Relaxed point defects in CuAlTeSe (Cc)

Each is one defect in a periodic cell, named by the atoms that it adds and removes. Nearby atoms may have rearranged, and its site needn't be the most stable one. Unless it was free, the lattice is the bulk crystal's, which may come from another functional.

Al in place of one Se atom (Al13Cu12Se11Te12, charge -1, atomic moments summing to 0.9 μB), relaxed in r2SCAN:
48
Lattice="-4.0396 -8.2251 5.7594 4.0396 -8.2251 -5.7594 8.3017 -4.1125 5.7738" pbc="T T T"
Te 4.146 -9.134 -4.336
Al 6.318 -9.121 -2.858
Al 2.385 -5.046 -2.814
Se 2.211 -11.183 -1.58
Te 6.239 -11.307 -1.419
Se 6.275 -7.259 -1.315
Te 2.044 -7.219 -1.327
Al 0.341 -11.521 -0.045
Al 8.431 -11.319 0.042
Cu 4.076 -11.168 -0.027
Al 4.252 -7.316 0.035
Al 0.188 -3.128 0.034
Se 8.34 -13.302 1.428
Te 0.064 -9.275 1.431
Se 0.128 -5.101 1.44
Al 0.359 -13.509 1.467
Te 4.209 -13.288 1.45
Se 4.203 -9.249 1.488
Te 4.189 -5.107 1.454
Te 8.37 -9.21 1.552
Cu 10.311 -13.308 2.839
Cu 6.192 -17.488 2.905
Al 6.406 -13.234 2.899
Cu 6.189 -9.329 2.897
Al 2.22 -9.156 2.883
Cu 2.075 -5.225 2.912
Al -1.796 -4.96 2.873
Al 6.377 -5.011 2.893
Cu 2.223 -13.534 3.049
Te -1.877 -7.177 4.264
Se 2.207 -7.197 4.336
Te 6.3 -7.183 4.345
Te 6.343 -15.384 4.356
Se -1.938 -11.268 4.375
Te 2.158 -11.324 4.369
Se 6.299 -11.283 4.35
Cu 8.312 -19.418 5.65
Cu 4.241 -15.341 5.832
Al 4.36 -11.368 5.794
Cu 0.015 -11.169 5.793
Al 0.26 -7.255 5.776
Cu 4.173 -7.054 5.768
Cu 8.216 -11.217 5.851
Se 4.292 -13.324 7.226
Se 0.188 -9.197 7.223
Te 4.292 -9.181 7.229
Cu 6.261 -13.468 8.664
Se 2.269 -11.268 10.062

Al in place of one Se atom (Al13Cu12Se11Te12, charge -3), loosely relaxed in r2SCAN:
48
Lattice="-4.0396 -8.2251 5.7594 4.0396 -8.2251 -5.7594 8.3017 -4.1125 5.7738" pbc="T T T"
Te 4.166 -9.2 -4.368
Al 2.554 -4.955 -3.136
Cu 2.085 -9.216 -2.889
Al 6.305 -9.106 -2.869
Se 2.13 -11.174 -1.504
Te 6.213 -11.308 -1.422
Te 2.088 -7.123 -1.445
Se 6.302 -7.285 -1.277
Al 8.424 -11.311 0.036
Cu 4.039 -11.188 -0.021
Al 4.225 -7.327 -0.024
Al 0.253 -3.175 0.053
Al 0.231 -11.6 0.191
Al 0.552 -13.682 1.391
Se 8.417 -13.295 1.426
Te 0.075 -9.19 1.439
Te 4.169 -5.131 1.42
Te 4.252 -13.269 1.513
Se 4.175 -9.237 1.48
Te 8.332 -9.219 1.549
Se 0.105 -5.136 1.469
Cu 6.199 -17.437 2.893
Al 6.465 -13.232 2.878
Cu -2 -9.313 2.944
Cu 6.163 -9.337 2.895
Al 2.206 -9.154 2.896
Cu 2.073 -5.229 2.918
Al 6.347 -5.052 2.864
Cu 2.176 -13.562 3.041
Al -1.796 -4.936 2.951
Se -1.929 -11.297 4.341
Te -1.947 -7.151 4.335
Te 6.348 -15.358 4.372
Te 2.188 -11.339 4.366
Se 6.305 -11.284 4.358
Se 2.2 -7.196 4.364
Te 6.328 -7.197 4.357
Cu 7.992 -19.405 5.753
Al 4.364 -11.354 5.807
Cu 0.017 -11.163 5.759
Cu 8.299 -11.199 5.773
Al 0.219 -7.21 5.787
Cu 4.188 -7.047 5.772
Cu 4.26 -15.332 5.858
Se 4.301 -13.313 7.25
Se 0.184 -9.181 7.209
Te 4.316 -9.166 7.247
Se 2.177 -11.289 9.963

Al in place of one Se atom (Al13Cu12Se11Te12, charge +2, atomic moments summing to 0.6 μB), relaxed in r2SCAN:
48
Lattice="-4.0396 -8.2251 5.7594 4.0396 -8.2251 -5.7594 8.3017 -4.1125 5.7738" pbc="T T T"
Te 4.113 -9.158 -4.29
Al 6.338 -9.176 -2.868
Al 2.265 -5.095 -2.736
Se 2.221 -11.241 -1.577
Te 6.237 -11.344 -1.43
Se 6.235 -7.276 -1.362
Te 2.041 -7.28 -1.316
Al 0.294 -11.428 -0.164
Al 8.42 -11.366 0.024
Cu 4.091 -11.167 -0.038
Al 0.167 -3.157 -0.027
Al 4.262 -7.303 0.076
Te 4.174 -13.315 1.378
Se 8.3 -13.333 1.426
Te 0.074 -9.317 1.428
Se 0.143 -5.105 1.423
Al 0.434 -13.565 1.455
Se 4.253 -9.272 1.467
Te 8.403 -9.205 1.497
Te 4.196 -5.093 1.457
Al -1.828 -4.988 2.791
Cu 6.189 -17.54 2.873
Cu 10.253 -13.37 2.85
Al 6.38 -13.245 2.899
Cu 6.225 -9.326 2.892
Al 2.277 -9.156 2.86
Cu 2.079 -5.253 2.891
Al 6.397 -5.016 2.878
Cu 2.348 -13.543 3.103
Te -1.87 -7.186 4.249
Se 6.332 -19.489 4.325
Te 6.294 -15.443 4.326
Se -1.912 -11.276 4.345
Te 2.115 -11.331 4.327
Se 6.306 -11.295 4.322
Se 2.214 -7.214 4.308
Te 6.286 -7.19 4.326
Cu 8.357 -19.578 5.6
Al 0.289 -7.324 5.749
Cu 4.183 -15.326 5.789
Al 4.354 -11.395 5.755
Cu 0.011 -11.187 5.793
Cu 4.163 -7.071 5.757
Cu 8.183 -11.227 5.855
Se 4.295 -13.338 7.192
Se 0.189 -9.237 7.211
Te 4.259 -9.208 7.181
Cu 6.243 -13.483 8.63

Al in place of one Se atom (Al13Cu12Se11Te12, charge -2, atomic moments summing to 0.4 μB), relaxed in r2SCAN:
48
Lattice="-4.0396 -8.2251 5.7594 4.0396 -8.2251 -5.7594 8.3017 -4.1125 5.7738" pbc="T T T"
Te 4.156 -9.154 -4.335
Al 2.421 -4.972 -2.96
Cu 2.045 -9.194 -2.899
Al 6.322 -9.089 -2.852
Se 2.15 -11.179 -1.538
Te 6.218 -11.305 -1.431
Te 2.073 -7.154 -1.375
Se 6.323 -7.287 -1.248
Al 0.224 -11.613 0.009
Al 8.409 -11.315 0.037
Cu 4.049 -11.173 -0.029
Al 4.251 -7.315 0.012
Al 0.21 -3.136 0.043
Cu -0.034 -7.111 0.055
Se 8.392 -13.297 1.425
Te 0.064 -9.277 1.415
Se 0.12 -5.108 1.447
Te 4.187 -5.107 1.447
Al 0.446 -13.592 1.471
Te 4.239 -13.264 1.486
Se 4.178 -9.242 1.485
Te 8.313 -9.231 1.565
Cu 6.18 -17.465 2.898
Al 6.441 -13.203 2.873
Cu -2.012 -9.338 2.904
Cu 6.148 -9.333 2.91
Al 2.198 -9.185 2.884
Cu 2.076 -5.23 2.913
Al 6.361 -5.003 2.9
Al -1.8 -4.929 2.895
Cu 2.187 -13.629 3.013
Te 6.3 -15.351 4.335
Te 2.181 -11.376 4.343
Te -1.866 -7.16 4.266
Se 2.2 -7.212 4.336
Se -1.934 -11.265 4.369
Se 6.307 -11.275 4.372
Te 6.31 -7.176 4.352
Cu 8.294 -19.464 5.621
Al 4.354 -11.362 5.798
Cu 0.04 -11.167 5.765
Al 0.259 -7.215 5.795
Cu 4.171 -7.048 5.764
Cu 4.272 -15.331 5.904
Se 0.181 -9.188 7.205
Te 4.291 -9.17 7.236
Se 4.292 -13.302 7.26
Se 2.247 -11.252 10.052

Al in place of one Te atom (Al13Cu12Se12Te11, charge -1), loosely relaxed in r2SCAN:
48
Lattice="-4.0396 -8.2251 5.7594 4.0396 -8.2251 -5.7594 8.3017 -4.1125 5.7738" pbc="T T T"
Te 4.04 -9.123 -4.183
Al 6.34 -9.086 -2.849
Al 2.262 -5.192 -2.713
Te 6.247 -11.323 -1.477
Al 2.069 -7.382 -1.451
Se 2.209 -11.38 -1.446
Al 4.235 -7.401 -0.166
Cu -0.004 -15.278 0.015
Al 0.251 -11.407 -0.005
Al 8.423 -11.325 0.002
Cu 4.166 -11.174 0.033
Al 0.178 -3.107 0.054
Se 0.149 -5.188 1.337
Se 0.124 -13.309 1.432
Te 4.223 -13.341 1.436
Se 8.307 -13.325 1.392
Te 4.225 -5.178 1.383
Se 4.334 -9.26 1.505
Te 0.132 -9.23 1.458
Te 8.379 -9.177 1.458
Cu 2.107 -5.238 2.829
Al -1.78 -5.094 2.835
Cu 6.203 -17.558 2.886
Cu 2.081 -13.471 2.857
Al 6.406 -13.25 2.885
Cu -2.013 -9.374 2.904
Cu 6.291 -9.342 2.917
Al 2.357 -9.165 2.861
Al 6.367 -5.026 2.86
Cu 10.122 -13.561 2.963
Se 2.31 -15.394 4.335
Te 6.36 -15.42 4.328
Te 2.155 -11.328 4.324
Se 6.273 -11.322 4.328
Te -1.916 -7.236 4.335
Se 2.219 -7.201 4.299
Te 6.326 -7.187 4.342
Se -1.943 -11.289 4.376
Cu 8.301 -11.346 5.619
Cu 4.179 -7.085 5.734
Cu 4.24 -15.295 5.778
Al 4.336 -11.414 5.762
Cu 0.031 -11.221 5.782
Al 0.289 -7.298 5.759
Se 4.321 -13.334 7.226
Se 0.191 -9.243 7.198
Te 4.297 -9.216 7.196
Se 2.298 -11.302 10.078

Al in place of one Te atom (Al13Cu12Se12Te11, charge -3), loosely relaxed in r2SCAN:
48
Lattice="-4.0396 -8.2251 5.7594 4.0396 -8.2251 -5.7594 8.3017 -4.1125 5.7738" pbc="T T T"
Te 4.111 -9.185 -4.305
Al 6.32 -9.081 -2.875
Al 2.33 -5.35 -2.589
Se 2.2 -11.341 -1.476
Al 1.9 -7.502 -1.493
Te 6.276 -11.292 -1.447
Al 4.014 -7.329 -0.263
Cu 0.122 -6.902 -0.104
Cu 0.048 -15.26 0.009
Al 0.276 -11.379 -0.004
Al 8.458 -11.339 0.026
Cu 4.144 -11.169 0.021
Al 0.307 -3.129 -0.005
Se 8.35 -13.395 1.322
Se 0.142 -13.295 1.404
Te 4.265 -13.34 1.435
Te 0.135 -9.158 1.38
Te 4.265 -5.153 1.402
Se 4.311 -9.233 1.475
Te 8.422 -9.202 1.47
Se 0.175 -5.085 1.45
Cu 2.094 -13.5 2.831
Cu -1.958 -9.382 2.829
Al 2.332 -9.183 2.805
Cu 6.248 -17.554 2.88
Cu 10.267 -13.472 2.885
Al 6.492 -13.239 2.868
Cu 6.277 -9.377 2.867
Cu 2.173 -5.21 2.872
Al -1.758 -5.041 2.883
Al 6.405 -5.022 2.861
Se 2.245 -15.409 4.329
Te 6.369 -15.412 4.319
Se -1.856 -11.316 4.277
Te 2.161 -11.34 4.297
Se 6.347 -11.324 4.344
Te -1.886 -7.251 4.301
Se 2.229 -7.23 4.275
Te 6.393 -7.208 4.318
Cu 4.209 -15.351 5.737
Al 4.371 -11.432 5.708
Al 0.306 -7.296 5.745
Cu 4.213 -7.14 5.675
Cu 0.041 -11.211 5.78
Se 4.341 -13.352 7.189
Se 0.218 -9.226 7.206
Te 4.339 -9.248 7.18
Se 2.336 -11.297 10.085

Al in place of one Te atom (Al13Cu12Se12Te11, charge -2, atomic moments summing to 0.4 μB), loosely relaxed in r2SCAN:
48
Lattice="-4.0396 -8.2251 5.7594 4.0396 -8.2251 -5.7594 8.3017 -4.1125 5.7738" pbc="T T T"
Te 4.089 -9.167 -4.253
Al 6.344 -9.086 -2.877
Al 2.307 -5.253 -2.673
Se 2.218 -11.354 -1.469
Te 6.277 -11.311 -1.48
Al 1.999 -7.41 -1.461
Al 4.152 -7.369 -0.215
Cu 0.029 -15.277 0.008
Al 0.276 -11.397 -0.017
Al 8.45 -11.335 0.004
Cu 4.174 -11.175 0.012
Al 0.249 -3.115 0.016
Se 8.346 -13.355 1.356
Se 0.15 -13.305 1.412
Te 4.262 -13.342 1.422
Te 0.139 -9.209 1.423
Se 0.167 -5.15 1.366
Te 4.262 -5.163 1.383
Se 4.337 -9.248 1.477
Te 8.414 -9.19 1.451
Cu 2.112 -13.484 2.834
Al 2.359 -9.173 2.825
Cu 2.146 -5.222 2.824
Al -1.754 -5.056 2.843
Cu 6.237 -17.555 2.874
Cu 10.202 -13.489 2.943
Al 6.464 -13.242 2.867
Cu -1.985 -9.362 2.864
Cu 6.299 -9.355 2.878
Al 6.397 -5.022 2.853
Se 2.295 -15.405 4.323
Te 6.379 -15.413 4.312
Se -1.895 -11.29 4.318
Te 2.172 -11.335 4.302
Se 6.319 -11.32 4.324
Te -1.893 -7.229 4.31
Se 2.237 -7.209 4.271
Te 6.365 -7.197 4.319
Cu 4.243 -15.325 5.748
Al 4.366 -11.419 5.728
Cu 8.338 -11.226 5.663
Al 0.311 -7.296 5.737
Cu 4.202 -7.104 5.699
Cu 0.047 -11.216 5.77
Se 4.339 -13.342 7.196
Se 0.218 -9.233 7.188
Te 4.328 -9.227 7.18
Se 2.327 -11.298 10.074

Al in place of one Cu atom (Al13Cu11Se12Te12, charge +2), loosely relaxed in r2SCAN:
48
Lattice="-4.0396 -8.2251 5.7594 4.0396 -8.2251 -5.7594 8.3017 -4.1125 5.7738" pbc="T T T"
Te 4.152 -9.262 -4.284
Al 6.417 -9.128 -2.816
Al 2.153 -5.075 -2.838
Se 2.166 -11.3 -1.457
Te 6.245 -11.341 -1.444
Te 2.114 -7.237 -1.408
Al 0.195 -11.345 -0.07
Al 0.186 -3.242 -0.068
Al 0.025 -15.338 -0.008
Cu 4.124 -11.185 -0.012
Al 4.32 -7.297 0.027
Al 8.374 -11.402 0.078
Se 0.122 -13.364 1.418
Se 8.339 -13.373 1.449
Te 4.215 -13.32 1.429
Se 4.243 -9.251 1.442
Te 0.096 -9.235 1.448
Se 0.127 -5.127 1.446
Te 8.308 -9.204 1.461
Te 4.217 -5.107 1.461
Al 6.432 -5.111 2.845
Al -1.852 -4.975 2.818
Cu 6.232 -17.561 2.893
Cu 2.112 -13.487 2.869
Cu 10.273 -13.441 2.898
Al 6.396 -13.254 2.897
Cu 6.182 -9.364 2.894
Al 2.301 -9.175 2.881
Cu 2.09 -5.251 2.882
Se 2.223 -15.406 4.335
Te 6.29 -15.447 4.33
Te 2.179 -11.36 4.311
Se -1.876 -11.327 4.321
Se 6.339 -11.312 4.329
Te -1.874 -7.231 4.282
Se 2.205 -7.209 4.304
Te 6.278 -7.235 4.342
Al 4.382 -11.425 5.736
Cu 4.176 -15.308 5.767
Cu 0.081 -11.223 5.764
Cu 8.276 -11.207 5.783
Al 0.348 -7.301 5.83
Cu 4.141 -7.093 5.763
Se 4.335 -13.36 7.199
Se 0.226 -9.271 7.212
Te 4.272 -9.238 7.181
Cu 6.266 -13.515 8.64
Se 2.304 -11.322 10.106

Al in place of one Cu atom (Al13Cu11Se12Te12, charge +1, atomic moments summing to 0.4 μB), loosely relaxed in r2SCAN:
48
Lattice="-4.0396 -8.2251 5.7594 4.0396 -8.2251 -5.7594 8.3017 -4.1125 5.7738" pbc="T T T"
Te 4.196 -9.377 -4.276
Al 2.22 -5.038 -2.894
Al 6.407 -9.189 -2.827
Te 2.127 -7.234 -1.485
Te 6.268 -11.367 -1.412
Se 2.174 -11.288 -1.434
Al 8.464 -11.422 0.033
Al 0.223 -11.266 -0.02
Cu 4.133 -11.201 -0.001
Al 4.296 -7.332 -0.02
Al 0.194 -3.286 -0.044
Se 8.375 -13.39 1.423
Te 4.238 -13.331 1.444
Se 4.232 -9.257 1.44
Te 8.348 -9.218 1.424
Te 4.175 -5.159 1.411
Se 0.243 -13.145 1.531
Te 0.077 -9.15 1.473
Se 0.103 -5.169 1.471
Cu 6.232 -17.548 2.845
Al 6.403 -5.144 2.765
Cu 10.313 -13.477 2.865
Al 6.436 -13.271 2.874
Cu 6.21 -9.371 2.857
Al 2.291 -9.155 2.888
Cu 2.079 -5.258 2.89
Al -1.86 -5.013 2.891
Cu 2.202 -13.456 2.961
Te 6.339 -15.452 4.321
Se 2.225 -15.449 4.319
Se -1.893 -11.325 4.317
Se 6.351 -11.321 4.302
Te 6.299 -7.251 4.309
Se 2.171 -7.209 4.327
Te 2.202 -11.318 4.362
Te -2.047 -7.206 4.418
Cu 4.201 -15.324 5.727
Cu 8.305 -11.187 5.734
Cu 4.154 -7.102 5.725
Al 4.415 -11.414 5.751
Cu 0.061 -11.231 5.768
Al 0.255 -7.3 5.804
Al 7.99 -19.368 6.012
Se 4.348 -13.378 7.17
Se 0.213 -9.265 7.197
Te 4.305 -9.224 7.18
Cu 6.246 -13.449 8.696
Se 2.239 -11.373 9.927

One Cu vacancy (Al24Cu23Se24Te24, charge -1), relaxed in r2SCAN:
95
Lattice="-12.4154 0 -5.7786 -0.1483 8.2251 -11.5284 -0.1483 -8.2251 -11.5284" pbc="T T T"
Te -12.594 -0.92 -27.482
Al -10.461 -0.942 -25.999
Se -10.489 1.008 -24.529
Al -12.435 0.929 -23.096
Al -4.174 0.93 -23.109
Cu -8.542 1.131 -23.068
Te -12.528 -5.111 -21.612
Se -12.502 -1.016 -21.638
Te -8.42 -0.999 -21.624
Se -4.269 -1.01 -21.63
Te -12.533 3.107 -21.637
Se -8.396 3.095 -21.63
Cu -10.543 -1.134 -20.181
Cu -2.263 -1.126 -20.218
Al -6.213 -0.926 -20.199
Cu -6.419 2.978 -20.196
Al -10.343 3.198 -20.187
Al -10.328 -5.084 -20.148
Se -2.18 -3.078 -18.75
Te -10.436 1.006 -18.752
Te -2.212 1.014 -18.756
Se -10.428 5.143 -18.752
Se -10.421 -3.09 -18.746
Te -6.325 -3.102 -18.738
Se -6.296 1.021 -18.748
Al -12.351 -3.218 -17.263
Al -4.123 -3.185 -17.305
Cu -8.456 -2.989 -17.298
Cu -0.224 -2.992 -17.283
Al -8.243 0.928 -17.306
Cu -4.322 1.133 -17.305
Al -4.139 5.045 -17.306
Al -12.362 5.078 -17.269
Cu -8.465 5.25 -17.304
Se -12.437 -5.167 -15.886
Te -8.348 -5.122 -15.861
Se -4.198 -5.125 -15.853
Te -12.455 -0.992 -15.867
Se -8.316 -1.02 -15.861
Te -4.223 -0.999 -15.859
Se -12.429 3.086 -15.872
Te -8.347 3.114 -15.862
Se -4.205 3.093 -15.861
Se -8.321 7.212 -15.867
Cu -2.244 -5.28 -14.382
Cu -10.501 -5.242 -14.433
Al -6.158 -5.042 -14.426
Cu -6.347 -1.125 -14.414
Al -10.269 -0.928 -14.42
Al -2.028 -0.941 -14.41
Cu -10.47 2.978 -14.414
Cu -2.238 2.991 -14.411
Al -6.151 3.187 -14.421
Cu -6.37 7.107 -14.411
Te -6.261 -7.215 -12.971
Se -2.083 -7.227 -12.961
Te -10.363 -3.112 -12.98
Se -6.223 -3.087 -12.977
Te -2.123 -3.118 -12.965
Se -10.341 1.02 -12.975
Te -6.251 1.005 -12.969
Se -2.111 1.022 -12.982
Te -10.367 5.116 -12.985
Se -6.226 5.137 -12.98
Te -2.129 5.115 -12.975
Al -8.173 -3.169 -11.535
Cu -4.255 -2.985 -11.528
Al -12.288 0.933 -11.523
Al -4.052 0.933 -11.531
Cu -8.379 1.132 -11.522
Cu -0.147 1.129 -11.531
Al -8.179 5.04 -11.542
Cu -4.257 5.253 -11.534
Te -4.146 -5.123 -10.098
Se -12.368 -1.018 -10.091
Te -8.289 -0.995 -10.074
Se -4.13 -1.018 -10.092
Se -8.242 3.099 -10.094
Te -4.154 3.116 -10.089
Al -1.92 -5.019 -8.681
Al -6.082 -0.922 -8.654
Al -1.952 3.188 -8.651
Cu -10.413 -1.057 -8.601
Cu -2.164 -1.122 -8.643
Cu -6.281 2.989 -8.644
Te -6.185 -3.117 -7.22
Se -2.042 -3.086 -7.208
Se -6.144 1.024 -7.213
Te -2.062 1.01 -7.2
Te -10.371 1.037 -7.121
Cu -0.076 -2.973 -5.755
Al -8.133 0.928 -5.816
Cu -4.192 1.136 -5.757
Te -4.099 -1.008 -4.331
Al -1.915 -0.9 -2.871
